Relaxed point defects in NbSi (Cmcm)

Each is one defect in a periodic cell, named by the atoms that it adds and removes. Nearby atoms may have rearranged, and its site needn't be the most stable one. Unless it was free, the lattice is the bulk crystal's, which may come from another functional.

Cr in place of one Nb atom (CrNb23Si24, net moment 3 μB), relaxed in r2SCAN:
48
Lattice="0 9.4079 0 5.2664 -4.7039 -7.4319 -5.2664 4.7039 -7.4319" pbc="T T T"
Cr 0 1.288 -13.935
Si 0 3.892 -13.935
Si 1.701 0.784 -12.09
Nb -1.748 3.376 -12.065
Nb 1.748 3.376 -12.065
Si 0 5.454 -12.088
Nb 0 8.089 -12.079
Si -1.701 10.192 -12.09
Si 1.764 -0.733 -10.227
Si 0 3.958 -10.222
Nb -1.754 6.038 -10.211
Nb 1.754 6.038 -10.211
Si -1.764 8.675 -10.227
Nb 0 1.338 -10.124
Nb 3.518 -1.328 -8.373
Nb -1.765 3.362 -8.371
Nb 1.765 3.362 -8.371
Si 0 5.442 -8.36
Nb -3.518 8.08 -8.373
Nb 0 8.066 -8.4
Si 1.774 0.732 -8.346
Si -3.565 5.488 -8.348
Si 3.565 5.488 -8.348
Si -1.774 10.14 -8.346
Si 1.75 -0.776 -6.503
Nb 0 1.321 -6.503
Nb 3.508 1.353 -6.503
Si 0 3.941 -6.503
Si -3.518 3.979 -6.503
Si 3.518 3.979 -6.503
Nb -1.736 6.022 -6.503
Nb 1.736 6.022 -6.503
Si -1.75 8.632 -6.503
Nb -3.508 10.761 -6.503
Si 1.774 0.732 -4.66
Si -1.774 10.14 -4.66
Nb -1.765 3.362 -4.635
Nb 1.765 3.362 -4.635
Si 0 5.442 -4.646
Nb 0 8.066 -4.606
Nb 0 1.338 -2.882
Si 1.764 -0.733 -2.779
Si 0 3.958 -2.784
Nb -1.754 6.038 -2.794
Nb 1.754 6.038 -2.794
Si -1.764 8.675 -2.779
Si 0 5.454 -0.918
Nb 0 8.089 -0.927

Cr in place of one Si atom (CrNb24Si23), relaxed in r2SCAN:
48
Lattice="0 9.4079 0 5.2664 -4.7039 -7.4319 -5.2664 4.7039 -7.4319" pbc="T T T"
Nb 0 1.354 -13.935
Cr 0 3.895 -13.935
Si 1.757 0.75 -12.058
Nb -1.729 3.374 -12.147
Nb 1.729 3.374 -12.147
Si 0 5.452 -12.124
Nb 0 8.079 -12.086
Si -1.757 10.158 -12.058
Si 1.78 -0.778 -10.211
Nb 0 1.334 -10.209
Si 0 3.935 -10.223
Nb -1.75 6.014 -10.243
Nb 1.75 6.014 -10.243
Si -1.78 8.63 -10.211
Si 1.75 0.745 -8.363
Si -3.509 5.454 -8.38
Si 0 5.457 -8.373
Si 3.509 5.454 -8.38
Si -1.75 10.153 -8.363
Nb 3.537 -1.329 -8.291
Nb -1.755 3.366 -8.305
Nb 1.755 3.366 -8.305
Nb -3.537 8.078 -8.291
Nb 0 8.077 -8.349
Si 1.756 -0.735 -6.503
Nb 0 1.351 -6.503
Nb 3.464 1.385 -6.503
Si -3.525 3.992 -6.503
Si 0 3.989 -6.503
Si 3.525 3.992 -6.503
Nb -1.756 6.052 -6.503
Nb 1.756 6.052 -6.503
Si -1.756 8.673 -6.503
Nb -3.464 10.793 -6.503
Nb -1.755 3.366 -4.7
Nb 1.755 3.366 -4.7
Nb 0 8.077 -4.657
Si 1.75 0.745 -4.643
Si 0 5.457 -4.633
Si -1.75 10.153 -4.643
Si 1.78 -0.778 -2.795
Nb 0 1.334 -2.797
Si 0 3.935 -2.783
Nb -1.75 6.014 -2.762
Nb 1.75 6.014 -2.762
Si -1.78 8.63 -2.795
Si 0 5.452 -0.882
Nb 0 8.079 -0.92
